Relaxed crystal structures

Cu2NiSiO5 (P1), relaxed in r2SCAN+U:
{"group": "P1", "cell": {"a": 5.476, "b": 5.626, "c": 7.347, "alpha": 104.07, "beta": 108.74, "gamma": 99.44}, "sites": [["Cu", "1a", 0, 0, 0], ["Cu", "1a", 0.2316, 0.7907, 0.2621], ["Cu", "1a", 0.4689, 0.3677, 0.4129], ["Cu", "1a", 0.7442, 0.8378, 0.6496], ["Ni", "1a", 0.9502, 0.4156, 0.8767], ["Ni", "1a", 0.9927, 0.4356, 0.4342], ["Si", "1a", 0.3157, 0.0915, 0.6853], ["Si", "1a", 0.6081, 0.6758, 0.168], ["O", "1a", 0.1349, 0.3092, 0.2231], ["O", "1a", 0.1361, 0.1334, 0.8225], ["O", "1a", 0.18, 0.8157, 0.5072], ["O", "1a", 0.3018, 0.3252, 0.5879], ["O", "1a", 0.3104, 0.6718, 0.018], ["O", "1a", 0.6274, 0.8932, 0.3737], ["O", "1a", 0.6319, 0.4181, 0.2331], ["O", "1a", 0.6327, 0.1163, 0.7972], ["O", "1a", 0.8056, 0.509, 0.6229], ["O", "1a", 0.8446, 0.7231, 0.0783]]}
